Relaxed structures from a DFT study of these cases:
- an O vacancy with added SH near the interface of amorphous HfO2 on amorphous In2O3
- an O vacancy near the interface of amorphous HfO2 on amorphous In2O3

They can include metastable forms and reference structures, such as a clean host or a free molecule. Learned potentials proposed many of the starting structures, and made any amorphous part.

A periodic cell (HHf40In52O157S, net moment 1 μB), relaxed in r2SCAN:
251
Lattice="11 0 0 0 11 0 0 0 26.2338" pbc="T T T"
O 10.893 9.503 0
Hf 7.711 8.162 0.218
O 5.853 9.505 0.227
Hf 5.48 5.563 0.284
O 9.525 7.179 0.283
O 10.966 4.6 0.417
O 1.063 0.858 0.541
O 3.812 6.544 0.541
In 9.835 0.236 0.645
O 7.733 0.872 0.74
In 1.754 5.748 0.713
O 2.705 3.719 0.974
O 2.807 9.722 1.096
In 5.721 0.383 1.367
In 0.757 2.913 1.358
In 4.328 8.354 1.486
O 3.776 1.317 1.569
O 6.423 7.273 1.642
O 8.652 9.357 1.668
O 9.893 2.018 1.862
In 10.696 8.374 1.91
In 7.92 2.909 2.018
O 5.535 4.668 2.051
O 1.507 7.364 2.14
In 2.122 0.186 2.432
O 6.089 2.067 2.611
In 4.174 3.118 2.672
O 8.224 4.794 2.946
O 1.02 4.851 2.867
O 0.165 10.255 3.033
O 1.363 2.003 3.249
O 5.565 10.177 3.165
In 7.424 9.199 3.31
In 6.452 5.961 3.432
O 4.226 7.527 3.456
In 10.115 5.371 3.566
In 2.33 6.511 3.847
O 10.028 7.496 3.754
In 10.274 1.48 3.885
O 8.232 2.056 4.074
O 3.498 4.543 4.167
In 6.306 0.989 4.535
O 7.126 7.593 4.484
O 2.65 10.575 4.461
O 4.325 2.015 4.621
In 1.572 3.65 4.616
O 10.43 3.48 4.72
In 4.195 9.068 4.905
O 7.833 10.475 4.895
In 0.752 9.634 5.006
O 6.389 5.009 5.395
O 2.196 8.105 5.38
In 8.26 3.605 5.515
O 9.197 5.512 5.632
O 1.29 5.622 5.578
In 8.921 7.542 5.631
O 10.67 0.503 5.657
In 4.767 3.719 5.812
In 3.159 0.899 6.088
O 6.656 2.384 6.219
O 5.054 10.685 6.163
O 1.804 2.606 6.406
O 10.32 8.939 6.459
In 8.92 10.612 6.619
O 4.577 7.894 6.701
In 10.747 4.939 6.94
In 6.014 6.315 7.147
In 2.61 6.762 7.06
O 7.553 7.882 7.17
O 4.159 5.185 7.262
O 9.601 3.119 7.373
In 0.298 1.62 7.487
O 4.163 2.318 7.471
O 1.839 10.927 7.539
In 5.955 1.336 7.861
In 5.719 9.302 7.896
O 1.548 5.086 8.137
O 7.364 10.741 8.088
O 10.056 6.463 8.247
O 10.044 0.161 8.348
In 2.966 3.663 8.531
In 0.265 9.337 8.451
O 7.269 5.123 8.587
O 1.684 7.769 8.74
O 4.687 10.913 9.038
In 8.248 7.16 9.081
O 5.998 7.624 9.144
O 1.491 2.216 9.328
In 8.641 3.408 9.293
In 2.658 0.433 9.524
O 6.614 2.345 9.592
In 0.529 5.966 9.706
O 9.54 8.845 9.694
O 10.386 4.27 9.943
In 8.609 10.775 9.997
O 4.055 4.123 10.212
In 6.041 4.478 10.191
O 1.219 10.124 10.271
O 9.328 1.757 10.631
In 5.596 0.808 10.873
In 2.098 8.38 10.863
O 6.682 9.985 10.914
In 0.344 2.852 11.078
O 3.747 7.278 11.077
O 7.929 7.236 11.22
In 5.803 7.944 11.22
O 3.605 1.091 11.342
O 7.838 4.213 11.28
O 0.445 7.154 11.398
O 1.644 4.733 11.517
O 5.764 5.828 11.825
In 9.666 8.231 11.851
In 3.663 5.341 11.974
O 9.044 10.285 12.087
In 8.303 2.554 12.407
O 6.703 1.212 12.555
O 0.981 1.588 12.729
H 3.791 10.087 12.671
In 7.675 5.739 12.833
O 10.25 3.653 12.863
In 3.059 2.188 13.045
In 0.24 5.499 12.96
O 4.464 3.655 13.148
S 2.844 9.268 13.157
In 10.621 10.98 13.226
O 5.786 8.742 13.264
In 7.237 10.274 13.26
O 9.483 6.674 13.413
O 10.96 8.962 13.421
O 9.277 1.542 13.996
O 7.272 3.693 14.173
O 1.612 3.918 14.237
O 3.936 6.04 14.164
Hf 0.128 2.641 14.602
O 6.529 6.25 14.601
O 3.658 1.088 14.692
Hf 5.372 4.367 14.819
O 0.759 6.407 14.774
Hf 4.745 7.955 14.842
O 8.609 9.142 14.825
O 0.432 0.551 15.134
Hf 10.457 8.036 15.138
O 6.937 0.367 15.168
In 2.241 10.579 15.186
Hf 2.407 5.494 15.532
Hf 7.972 2.249 15.575
O 9.718 3.635 15.65
O 1.265 8.775 15.721
O 3.615 3.878 15.961
O 4.013 9.736 15.967
O 6.179 8.417 16.081
Hf 5.01 0.643 16.194
O 5.941 2.63 16.207
O 9.263 6.486 16.286
O 3.381 7.153 16.363
Hf 7.241 6.835 16.519
Hf 8.125 10.112 16.536
O 9.139 0.895 16.598
O 0.924 2.404 16.614
O 5.769 5.353 16.734
O 10.142 9.511 16.959
Hf 9.443 4.712 17.31
Hf 0.075 0.725 17.418
O 1.728 5.04 17.384
Hf 2.272 8.437 17.423
O 8.067 3.23 17.461
O 6.296 10.746 17.519
O 3.731 1.168 17.636
Hf 2.595 3.106 17.651
O 1.681 10.446 17.692
O 7.949 8.368 17.808
Hf 6.282 3.982 18.021
O 0.649 7.466 18.145
O 7.704 5.605 18.284
O 4.434 3.442 18.553
O 10.633 4.425 18.822
Hf 9.935 8.618 18.833
O 8.504 10.391 18.845
O 1.517 1.618 18.967
O 10.099 1.553 19.046
Hf 6.6 9.659 19.142
O 3.15 9.03 19.216
Hf 2.97 0.134 19.361
Hf 1.227 5.798 19.4
O 5.868 7.815 19.375
O 2.162 3.864 19.633
O 3.157 6.292 19.552
O 9.093 7.182 19.935
O 4.986 10.668 19.931
Hf 0.275 2.896 20.144
O 6.163 4.457 20.098
Hf 7.174 6.391 20.249
O 10.572 9.896 20.226
Hf 8.957 0.601 20.442
Hf 4.132 3.634 20.528
Hf 4.053 7.66 20.533
O 7.227 1.784 20.588
O 0.55 7.395 20.67
O 3.709 1.673 20.771
O 7.214 10.221 21.063
O 0.328 4.888 21.193
O 1.975 10.722 21.213
O 9.614 2.471 21.349
O 8.465 5.113 21.305
O 5.501 6.648 21.542
Hf 5.657 0.747 21.553
Hf 0.893 9.074 21.745
Hf 7.478 3.469 21.837
Hf 9.932 6.514 21.855
O 1.122 2.44 21.996
O 3.235 4.708 21.958
O 7.825 7.579 21.999
O 2.818 8.02 22.077
O 5.404 2.825 22.155
O 9.359 0.097 22.37
O 10.041 8.511 22.64
O 4.281 10.901 22.725
Hf 2.506 1.04 22.818
Hf 8.071 9.541 22.888
Hf 1.352 4.425 23.029
O 6.494 4.765 23.194
O 0.644 6.425 23.237
Hf 10.262 1.758 23.294
Hf 6.553 6.78 23.415
O 6.807 0.301 23.494
O 8.246 2.747 23.505
Hf 4.467 4.394 23.608
O 6.185 8.81 23.642
O 0.846 0.557 23.817
O 3.017 2.814 23.797
O 1.18 8.999 23.837
O 9.186 6.276 23.899
O 10.787 3.627 24.013
O 4.633 6.414 24.061
Hf 2.651 7.286 24.061
O 2.55 5.214 24.468
Hf 5.052 10.286 24.545
Hf 10.487 7.859 24.704
O 8.594 9.004 24.8
O 3.166 0.437 24.857
O 3.539 8.918 24.912
O 9.384 1.079 25.012
Hf 7.461 1.752 25.101
In 9.406 4.73 25.309
O 4.984 3.9 25.51
O 6.928 6.538 25.456
Hf 1.797 10.108 25.545
O 5.503 1.144 25.553
O 1.275 7.327 25.627
In 3.555 2.264 25.862
O 7.878 3.552 26.149

A periodic cell (HHf40In52O157S, charge +4, net moment 1 μB), relaxed in r2SCAN:
251
Lattice="11 0 0 0 11 0 0 0 26.2338" pbc="T T T"
O 10.872 9.478 0.015
Hf 7.715 8.135 0.216
Hf 5.525 5.49 0.3
O 9.518 7.173 0.335
O 5.831 9.487 0.271
O 1.072 0.785 0.535
O 10.926 4.569 0.508
In 9.773 0.188 0.613
In 1.809 5.636 0.571
O 3.841 6.449 0.601
O 7.711 0.877 0.732
O 2.693 3.647 0.978
In 0.745 2.791 1.204
O 2.693 9.567 1.184
In 5.743 0.357 1.386
In 4.352 8.31 1.404
O 3.797 1.258 1.58
O 6.46 7.251 1.67
O 8.632 9.392 1.674
O 9.896 1.963 1.825
In 10.652 8.416 1.901
In 7.934 2.878 2.005
O 5.577 4.623 2.081
O 1.514 7.355 2.129
In 2.136 0.175 2.424
O 6.117 2.041 2.632
In 4.199 3.079 2.667
O 1.119 5.172 2.848
O 8.222 4.724 3.054
O 0.199 10.258 3.067
O 1.403 2.073 3.176
In 7.438 9.181 3.325
O 5.607 10.21 3.258
In 6.463 5.963 3.433
O 4.269 7.564 3.428
In 10.123 5.419 3.487
O 10.015 7.523 3.717
In 10.341 1.493 3.837
In 2.464 6.543 3.893
O 8.299 2.017 4.082
O 3.545 4.541 4.158
In 6.376 0.998 4.544
O 7.144 7.583 4.51
O 2.71 10.612 4.454
O 4.391 2.029 4.634
O 10.498 3.543 4.58
In 1.609 3.707 4.562
In 4.263 9.116 4.87
In 0.823 9.679 5.024
O 7.841 10.427 4.962
In 8.299 3.658 5.41
O 6.419 5.028 5.404
O 2.256 8.141 5.381
O 10.728 0.557 5.635
O 9.262 5.546 5.608
O 1.379 5.647 5.595
In 8.956 7.572 5.623
In 4.809 3.732 5.816
In 3.218 0.943 6.055
O 6.729 2.413 6.216
O 5.122 10.722 6.229
O 1.874 2.656 6.35
O 10.367 8.97 6.44
In 8.992 10.665 6.602
O 4.636 7.914 6.654
In 10.803 5.009 6.916
In 6.065 6.344 7.117
In 2.677 6.79 7.071
O 7.595 7.928 7.171
O 9.68 3.181 7.335
O 4.217 5.206 7.276
In 0.37 1.704 7.426
O 4.208 2.321 7.49
O 1.912 10.935 7.462
In 5.816 9.341 7.806
In 6.031 1.387 7.866
O 1.595 5.108 8.139
O 7.467 10.793 8.193
O 10.188 0.202 8.278
O 10.066 6.493 8.251
In 0.331 9.325 8.41
In 3.024 3.701 8.528
O 7.278 5.189 8.606
O 1.719 7.78 8.729
In 8.264 7.219 9.094
O 6.017 7.735 9.118
O 4.785 10.967 9.127
O 1.566 2.22 9.298
In 8.7 3.524 9.256
In 2.712 0.436 9.397
O 6.691 2.38 9.593
In 0.564 5.992 9.685
O 9.585 8.907 9.661
In 8.889 10.936 9.915
O 10.451 4.299 9.962
O 4.095 4.047 10.245
In 6.064 4.473 10.204
O 1.305 10.152 10.22
O 9.411 1.871 10.594
In 5.661 0.814 10.891
In 2.064 8.37 10.915
O 3.654 7.148 10.97
In 0.414 2.86 11.076
O 7.874 7.328 11.221
In 5.656 7.879 11.157
O 7.879 4.325 11.268
O 3.59 1.183 11.419
O 0.402 7.152 11.381
O 1.653 4.706 11.566
O 6.235 9.848 11.557
O 5.739 5.855 11.836
In 9.64 8.284 11.829
H 3.472 0.312 11.895
In 3.654 5.301 11.994
O 9.028 10.361 11.955
In 8.368 2.684 12.403
O 6.797 1.342 12.464
O 0.974 1.563 12.73
S 3.205 9.571 12.814
O 10.27 3.662 12.882
In 0.201 5.522 12.935
In 7.638 5.808 12.854
O 4.49 3.644 13.148
In 2.943 2.353 13.284
O 4.516 8.727 13.328
O 0.026 9.003 13.345
In 7.308 10.451 13.278
In 10.532 10.988 13.272
O 9.456 6.74 13.399
O 9.232 1.547 13.987
O 7.261 3.737 14.207
O 3.856 5.981 14.236
O 1.603 3.85 14.261
Hf 0.073 2.609 14.64
O 6.423 6.316 14.584
O 8.636 9.325 14.634
O 3.615 1.029 14.71
O 0.708 6.358 14.774
Hf 5.343 4.356 14.853
In 2.226 10.433 14.981
O 6.862 0.391 15.146
O 0.458 0.522 15.132
Hf 4.652 7.788 15.123
Hf 10.441 8.038 15.088
Hf 7.928 2.253 15.605
Hf 2.335 5.432 15.582
O 9.677 3.613 15.669
O 1.274 8.719 15.67
O 6.32 8.494 15.903
O 3.576 3.831 15.966
O 3.903 9.64 16.024
Hf 4.942 0.624 16.232
O 5.9 2.619 16.223
O 9.213 6.464 16.241
Hf 7.257 6.83 16.545
O 3.336 7.069 16.501
Hf 8.066 10.071 16.492
O 9.11 0.849 16.569
O 0.881 2.411 16.62
O 5.744 5.38 16.734
O 10.034 9.32 16.835
Hf 9.418 4.695 17.338
Hf 0.057 0.753 17.428
O 1.679 4.994 17.421
O 8.032 3.217 17.483
Hf 2.204 8.468 17.466
O 6.257 10.711 17.498
O 3.671 1.134 17.659
Hf 2.562 3.072 17.706
O 7.867 8.344 17.815
O 1.531 10.395 17.795
Hf 6.249 3.988 18.042
O 0.619 7.446 18.164
O 7.692 5.597 18.284
O 4.407 3.427 18.566
Hf 9.89 8.601 18.817
O 8.499 10.368 18.803
O 10.596 4.414 18.854
O 10.068 1.547 19.049
O 1.488 1.623 18.97
O 3.134 9.015 19.226
Hf 6.575 9.653 19.152
Hf 2.928 0.117 19.406
Hf 1.205 5.781 19.437
O 5.84 7.812 19.386
O 3.14 6.25 19.594
O 2.137 3.846 19.674
O 9.074 7.18 19.936
O 4.962 10.667 19.932
O 6.14 4.455 20.1
Hf 0.239 2.885 20.173
O 10.525 9.857 20.235
Hf 7.155 6.388 20.268
Hf 8.94 0.568 20.44
Hf 4.102 3.635 20.549
Hf 4.031 7.641 20.545
O 7.21 1.765 20.599
O 0.539 7.361 20.704
O 3.68 1.665 20.789
O 7.21 10.201 21.059
O 0.299 4.859 21.231
O 1.937 10.711 21.227
O 8.446 5.099 21.305
O 9.588 2.442 21.365
Hf 5.635 0.742 21.553
O 5.484 6.636 21.553
Hf 7.469 3.453 21.844
Hf 0.856 9.056 21.751
Hf 9.917 6.489 21.871
O 1.093 2.416 22.026
O 3.212 4.694 22.008
O 7.814 7.551 22.021
O 2.803 8.019 22.09
O 5.386 2.818 22.162
O 9.349 0.071 22.375
O 10.027 8.48 22.663
O 4.263 10.882 22.736
Hf 2.483 1.015 22.837
Hf 8.064 9.52 22.895
Hf 1.338 4.394 23.058
O 6.481 4.746 23.215
Hf 10.253 1.727 23.296
O 0.644 6.396 23.267
Hf 6.515 6.764 23.419
O 6.793 0.293 23.497
O 8.252 2.767 23.528
Hf 4.466 4.357 23.624
O 6.182 8.795 23.669
O 0.83 0.521 23.839
O 3.01 2.781 23.822
O 9.2 6.241 23.933
O 1.167 8.965 23.852
Hf 2.64 7.263 24.049
O 10.81 3.574 24.086
O 4.598 6.382 24.062
O 2.513 5.184 24.547
Hf 5.039 10.27 24.537
Hf 10.479 7.819 24.714
O 8.598 8.986 24.814
O 3.153 0.38 24.887
O 9.354 1.064 25.01
O 3.536 8.869 24.965
Hf 7.434 1.742 25.082
In 9.399 4.671 25.308
O 4.985 3.853 25.529
O 6.91 6.532 25.464
Hf 1.781 10.046 25.547
O 5.492 1.108 25.56
O 1.277 7.318 25.661
In 3.577 2.209 25.858
O 7.841 3.562 26.175

A periodic cell (HHf40In52O157S, charge +2, net moment 1 μB), relaxed in r2SCAN:
251
Lattice="11 0 0 0 11 0 0 0 26.2338" pbc="T T T"
Hf 7.72 8.158 0.222
O 5.842 9.501 0.247
Hf 5.501 5.542 0.265
O 9.529 7.185 0.299
O 10.935 4.61 0.432
O 1.063 0.861 0.535
O 3.821 6.506 0.535
In 9.825 0.234 0.647
O 7.725 0.884 0.75
In 1.758 5.73 0.676
O 2.7 3.711 0.971
O 2.8 9.726 1.092
In 0.751 2.906 1.322
In 5.719 0.375 1.377
In 4.304 8.335 1.416
O 3.785 1.32 1.573
O 6.437 7.26 1.625
O 8.664 9.383 1.659
O 9.899 2.024 1.859
In 10.725 8.383 1.885
In 7.916 2.889 1.992
O 5.561 4.663 2.041
O 1.532 7.359 2.113
In 2.129 0.199 2.413
O 6.095 2.066 2.622
In 4.197 3.125 2.653
O 1.008 4.858 2.857
O 0.186 10.261 3.027
O 8.178 4.716 3.101
O 1.365 2.014 3.237
O 5.603 10.21 3.224
In 7.469 9.23 3.313
In 6.351 6.034 3.424
O 4.278 7.509 3.417
In 10.11 5.407 3.509
O 10.028 7.519 3.723
In 2.36 6.52 3.806
In 10.303 1.505 3.883
O 8.26 2.008 4.055
O 3.523 4.56 4.14
O 2.701 10.592 4.44
In 6.338 0.998 4.541
O 7.137 7.622 4.475
O 4.361 2.039 4.623
In 1.6 3.666 4.568
O 10.447 3.51 4.781
In 4.243 9.082 4.849
In 0.796 9.649 4.973
O 7.841 10.458 4.956
In 8.178 3.72 5.288
O 2.237 8.121 5.336
O 6.338 5.076 5.383
O 1.341 5.646 5.545
O 9.185 5.556 5.583
In 8.935 7.582 5.615
O 10.732 0.532 5.651
In 4.761 3.739 5.814
In 3.22 0.922 6.051
O 6.695 2.457 6.193
O 5.113 10.719 6.189
O 1.897 2.649 6.369
O 10.366 8.96 6.44
In 8.988 10.652 6.613
O 4.604 7.919 6.657
In 10.762 4.914 6.799
In 2.635 6.769 7.007
In 6.026 6.355 7.134
O 7.559 7.963 7.151
O 4.17 5.209 7.274
In 0.372 1.707 7.439
O 4.21 2.315 7.509
O 9.747 3.165 7.509
O 1.919 10.938 7.489
In 5.794 9.37 7.788
In 6.066 1.437 7.884
O 1.523 5.081 8.105
O 9.934 6.388 8.155
O 7.473 10.81 8.198
O 10.194 0.2 8.295
In 0.387 9.397 8.377
In 2.999 3.713 8.521
O 7.263 5.208 8.625
O 1.688 7.77 8.691
In 8.227 7.257 9.07
O 6.005 7.759 9.113
O 4.802 10.971 9.126
O 1.56 2.227 9.32
In 8.798 3.635 9.347
In 2.743 0.461 9.413
In 0.446 6.104 9.529
O 6.697 2.379 9.64
O 9.646 8.87 9.652
In 8.899 10.947 9.92
O 4.09 4.08 10.225
In 6.071 4.445 10.197
O 1.345 10.148 10.226
O 10.482 4.455 10.265
O 9.457 1.897 10.621
In 5.676 0.817 10.899
In 2.087 8.352 10.888
O 3.666 7.125 10.969
In 0.442 2.815 11.108
O 7.891 7.34 11.214
In 5.664 7.88 11.152
O 7.875 4.313 11.303
O 3.601 1.214 11.435
O 0.488 7.057 11.374
O 6.223 9.841 11.582
O 5.765 5.859 11.829
In 9.697 8.248 11.795
H 3.486 0.354 11.925
O 1.821 4.375 11.88
O 9.045 10.329 11.944
In 3.705 5.292 12.003
In 8.384 2.672 12.434
O 6.823 1.325 12.477
O 0.963 1.512 12.783
In 7.656 5.823 12.845
S 3.223 9.568 12.795
In 0.22 5.453 12.889
O 10.272 3.614 12.968
In 2.897 2.453 13.249
O 4.552 3.627 13.171
O 4.505 8.696 13.334
O 0.046 8.974 13.327
In 7.327 10.435 13.276
In 10.522 10.956 13.292
O 9.49 6.72 13.377
O 9.21 1.497 14.017
O 7.281 3.717 14.244
O 3.871 5.963 14.251
O 1.582 3.796 14.43
O 6.444 6.305 14.584
O 8.659 9.31 14.638
O 3.594 1.073 14.694
Hf 0.063 2.557 14.688
O 0.738 6.351 14.727
Hf 5.36 4.338 14.865
In 2.235 10.444 14.939
Hf 4.66 7.771 15.126
Hf 10.47 8.009 15.07
O 6.854 0.366 15.151
O 0.44 0.471 15.176
Hf 7.92 2.228 15.626
Hf 2.338 5.418 15.588
O 9.667 3.567 15.711
O 1.29 8.719 15.661
O 6.33 8.481 15.9
O 3.607 3.841 16.005
O 3.906 9.643 15.999
Hf 4.926 0.618 16.206
O 5.899 2.602 16.236
O 9.231 6.441 16.235
Hf 7.274 6.819 16.539
O 3.35 7.067 16.511
Hf 8.067 10.05 16.492
O 9.1 0.826 16.592
O 0.867 2.365 16.674
O 5.755 5.387 16.745
O 10.047 9.313 16.844
Hf 9.411 4.674 17.352
O 1.669 4.978 17.419
Hf 0.047 0.706 17.452
O 8.019 3.197 17.513
Hf 2.212 8.465 17.46
O 6.247 10.699 17.491
O 3.662 1.116 17.649
Hf 2.563 3.052 17.704
O 7.876 8.333 17.81
O 1.537 10.373 17.824
Hf 6.243 3.983 18.047
O 0.629 7.434 18.148
O 7.699 5.591 18.285
O 4.414 3.391 18.574
Hf 9.905 8.592 18.818
O 8.5 10.357 18.805
O 10.596 4.407 18.858
O 1.494 1.599 19.002
O 10.066 1.546 19.053
Hf 6.574 9.654 19.146
O 3.157 9.004 19.221
Hf 2.934 0.105 19.412
Hf 1.212 5.772 19.427
O 5.844 7.811 19.382
O 3.145 6.245 19.576
O 2.142 3.837 19.661
O 9.08 7.172 19.925
O 4.971 10.675 19.93
O 6.137 4.459 20.096
Hf 0.247 2.877 20.174
O 10.536 9.864 20.224
Hf 7.158 6.389 20.264
Hf 8.939 0.571 20.44
Hf 4.035 7.625 20.545
O 7.214 1.77 20.59
Hf 4.111 3.621 20.55
O 0.54 7.366 20.68
O 3.678 1.656 20.801
O 7.213 10.21 21.053
O 0.313 4.864 21.216
O 1.947 10.7 21.23
O 8.451 5.098 21.296
O 9.59 2.446 21.363
Hf 5.645 0.74 21.56
O 5.493 6.636 21.551
Hf 0.868 9.05 21.748
Hf 7.475 3.452 21.842
Hf 9.921 6.492 21.863
O 1.099 2.417 22.017
O 3.222 4.702 21.977
O 7.817 7.564 21.995
O 2.802 8.003 22.082
O 5.394 2.816 22.155
O 9.355 0.078 22.37
O 10.029 8.489 22.643
O 4.27 10.878 22.726
Hf 2.499 1.027 22.83
Hf 8.066 9.528 22.89
Hf 1.344 4.406 23.05
O 6.488 4.753 23.196
Hf 10.255 1.734 23.303
O 0.628 6.405 23.253
Hf 6.553 6.768 23.422
O 6.799 0.296 23.489
O 8.244 2.754 23.521
Hf 4.464 4.383 23.615
O 6.185 8.8 23.649
O 0.841 0.538 23.838
O 3.004 2.806 23.803
O 1.171 8.984 23.833
O 9.172 6.261 23.898
O 10.788 3.598 24.038
O 4.634 6.398 24.075
Hf 2.648 7.276 24.062
O 2.54 5.206 24.492
Hf 5.047 10.277 24.543
Hf 10.482 7.844 24.704
O 8.595 8.994 24.798
O 3.167 0.426 24.855
O 3.537 8.902 24.926
O 9.364 1.061 25.015
Hf 7.446 1.743 25.097
In 9.395 4.702 25.288
O 4.987 3.873 25.51
O 6.942 6.534 25.453
Hf 1.785 10.104 25.53
O 5.499 1.125 25.557
O 1.273 7.332 25.63
In 3.552 2.251 25.86
O 7.858 3.559 26.156
O 10.89 9.507 26.23

A periodic cell (HHf40In52O157S, charge +3, net moment 2 μB), relaxed in r2SCAN:
251
Lattice="11 0 0 0 11 0 0 0 26.2338" pbc="T T T"
Hf 7.71 8.154 0.207
Hf 5.599 5.471 0.298
O 9.514 7.194 0.284
O 5.807 9.495 0.274
O 10.94 4.595 0.391
In 1.789 5.686 0.509
O 3.891 6.425 0.495
O 1.017 0.861 0.566
In 9.796 0.25 0.655
O 7.686 0.917 0.755
O 2.674 3.693 0.981
O 2.744 9.694 1.109
In 4.255 8.291 1.317
In 5.678 0.369 1.393
In 0.707 2.924 1.383
O 3.736 1.298 1.585
O 6.486 7.192 1.598
O 8.64 9.404 1.639
O 9.854 2.025 1.91
In 10.719 8.345 1.853
In 7.869 2.887 2.016
O 1.495 7.234 2.024
O 5.562 4.617 2.086
In 2.076 0.178 2.43
O 6.055 2.039 2.651
In 4.16 3.099 2.66
O 0.921 4.746 2.875
O 0.17 10.187 3.035
O 8.145 4.713 3.151
O 1.298 1.966 3.291
O 4.272 7.481 3.344
In 7.458 9.261 3.29
O 5.578 10.216 3.257
In 6.268 6.07 3.429
In 10.085 5.4 3.546
In 2.34 6.451 3.718
O 9.979 7.505 3.698
In 10.237 1.5 3.943
O 8.201 2.006 4.087
O 3.463 4.548 4.124
O 7.064 7.667 4.459
O 2.654 10.575 4.471
In 6.293 0.982 4.574
O 4.294 2.039 4.632
In 1.553 3.622 4.598
In 4.219 9.071 4.788
O 10.374 3.494 4.877
In 0.748 9.597 4.985
O 7.842 10.447 4.958
O 2.217 8.07 5.203
In 8.085 3.763 5.255
O 6.273 5.109 5.374
O 1.253 5.629 5.491
O 9.136 5.579 5.647
In 8.853 7.6 5.564
O 10.677 0.486 5.689
In 4.716 3.738 5.803
In 3.161 0.905 6.068
O 6.63 2.491 6.199
O 5.066 10.739 6.18
O 1.808 2.591 6.397
O 10.314 8.895 6.455
O 4.56 7.949 6.615
In 8.95 10.599 6.655
In 10.721 4.833 6.778
In 2.565 6.749 6.889
In 5.933 6.369 7.138
O 4.083 5.222 7.204
O 7.517 7.946 7.159
In 0.303 1.634 7.511
O 4.152 2.331 7.494
O 1.845 10.898 7.524
O 9.773 3.136 7.646
In 5.699 9.393 7.805
In 6.007 1.464 7.892
O 1.451 5.003 8.05
O 7.384 10.831 8.123
O 10.106 0.123 8.384
O 9.759 5.996 8.44
In 2.936 3.685 8.516
O 1.563 7.705 8.46
In 0.358 9.374 8.455
O 7.145 5.219 8.593
In 8.143 7.24 9.054
O 5.888 7.76 9.116
O 4.709 10.964 9.091
In 2.692 0.371 9.435
O 1.541 2.16 9.356
In 8.979 3.99 9.386
In 0.557 6.14 9.498
O 9.581 8.805 9.638
O 6.423 2.372 9.71
In 8.67 10.873 9.988
O 3.994 4.407 10.117
In 6.02 4.438 10.18
O 1.353 10.047 10.303
O 10.689 4.504 10.505
O 9.371 1.883 10.599
In 5.596 0.841 10.906
O 6.688 10.03 10.989
In 0.403 2.655 11.14
O 7.882 4.321 11.246
O 7.877 7.304 11.199
In 5.762 8.03 11.172
O 0.502 7.027 11.347
O 3.525 1.169 11.449
O 3.578 7.502 11.412
O 5.739 5.927 11.739
In 9.672 8.214 11.738
In 1.827 8.592 11.66
H 3.357 0.374 11.994
O 1.952 4.236 11.972
In 3.718 5.386 12.032
O 9.091 10.269 12.031
In 8.34 2.623 12.386
O 6.73 1.294 12.544
In 0.216 5.336 12.727
O 0.959 1.462 12.832
In 7.641 5.811 12.818
O 10.248 3.548 12.974
O 4.598 3.671 13.141
O 0.252 8.943 13.144
S 3.659 9.53 13.101
In 2.884 2.547 13.245
In 7.286 10.384 13.225
O 9.525 6.726 13.325
O 5.844 8.741 13.301
In 10.495 10.882 13.423
O 9.197 1.492 14.009
O 7.316 3.755 14.151
O 3.977 6.051 14.209
O 1.575 3.798 14.486
O 0.862 6.351 14.492
O 3.602 1.083 14.643
O 6.567 6.307 14.586
Hf 0.065 2.551 14.701
O 8.939 9.307 14.73
Hf 5.418 4.391 14.831
Hf 4.767 7.932 14.993
Hf 10.533 7.851 14.958
O 6.945 0.334 15.143
O 0.402 0.48 15.214
In 2.245 10.586 15.269
Hf 2.41 5.469 15.527
Hf 7.95 2.266 15.574
O 1.244 8.726 15.616
O 9.67 3.61 15.675
O 4.061 9.732 15.949
O 3.65 3.898 15.953
O 6.346 8.48 16.004
Hf 5.031 0.671 16.18
O 5.934 2.642 16.157
O 9.337 6.481 16.194
O 3.383 7.174 16.396
Hf 7.332 6.853 16.534
Hf 8.197 10.127 16.544
O 9.117 0.943 16.614
O 0.876 2.361 16.682
O 5.802 5.422 16.725
O 10.21 9.682 17.127
Hf 9.436 4.691 17.326
O 1.694 5.041 17.35
Hf 2.207 8.431 17.426
Hf 0.033 0.671 17.508
O 8.025 3.243 17.479
O 6.311 10.763 17.49
O 3.736 1.193 17.604
Hf 2.569 3.086 17.647
O 1.761 10.458 17.582
O 8.052 8.379 17.761
Hf 6.266 4.034 18.034
O 0.607 7.442 18.091
O 7.748 5.637 18.271
O 4.421 3.468 18.532
O 10.62 4.422 18.825
Hf 9.97 8.632 18.892
O 8.464 10.416 18.877
O 1.498 1.573 19.002
O 10.057 1.584 19.078
Hf 6.584 9.689 19.14
O 3.102 9.037 19.178
O 5.874 7.829 19.301
Hf 2.972 0.141 19.359
Hf 1.207 5.793 19.389
O 3.129 6.303 19.514
O 2.141 3.854 19.604
O 4.968 10.66 19.926
O 9.034 7.24 19.968
O 6.148 4.492 20.081
Hf 0.253 2.895 20.16
O 10.595 9.968 20.223
Hf 7.157 6.423 20.261
Hf 8.912 0.637 20.468
Hf 4.118 3.65 20.515
Hf 4.034 7.681 20.477
O 7.197 1.818 20.608
O 0.489 7.442 20.588
O 3.724 1.684 20.736
O 7.175 10.245 21.081
O 0.318 4.905 21.176
O 1.989 10.736 21.211
O 8.453 5.132 21.295
O 9.585 2.498 21.381
O 5.473 6.697 21.489
Hf 5.63 0.772 21.556
Hf 0.886 9.096 21.723
Hf 9.914 6.533 21.849
Hf 7.463 3.502 21.857
O 3.208 4.715 21.948
O 1.109 2.45 21.992
O 7.79 7.589 22.031
O 2.797 8.056 22.011
O 5.375 2.858 22.156
O 9.325 0.121 22.389
O 10.023 8.531 22.618
O 4.259 10.933 22.739
Hf 2.468 1.05 22.828
Hf 8.049 9.559 22.896
Hf 1.336 4.436 23.012
O 6.455 4.813 23.173
O 0.69 6.474 23.16
Hf 10.231 1.777 23.317
Hf 6.45 6.834 23.392
O 6.782 0.352 23.52
O 8.22 2.826 23.556
Hf 4.442 4.396 23.597
O 6.156 8.859 23.654
O 0.811 0.586 23.835
O 2.989 2.827 23.796
O 1.173 9.043 23.801
O 9.263 6.282 23.903
O 4.542 6.44 23.946
O 10.779 3.647 24
Hf 2.618 7.314 23.991
O 2.496 5.228 24.5
Hf 5.016 10.317 24.55
Hf 10.47 7.884 24.678
O 8.585 9.019 24.794
O 3.127 0.439 24.867
O 3.52 8.912 24.932
O 9.339 1.133 25.042
Hf 7.406 1.778 25.106
In 9.375 4.712 25.282
O 6.907 6.564 25.395
O 4.973 3.878 25.488
Hf 1.759 10.107 25.542
O 5.461 1.141 25.585
O 1.266 7.376 25.586
In 3.518 2.261 25.861
O 7.781 3.645 26.195
O 10.861 9.519 26.221
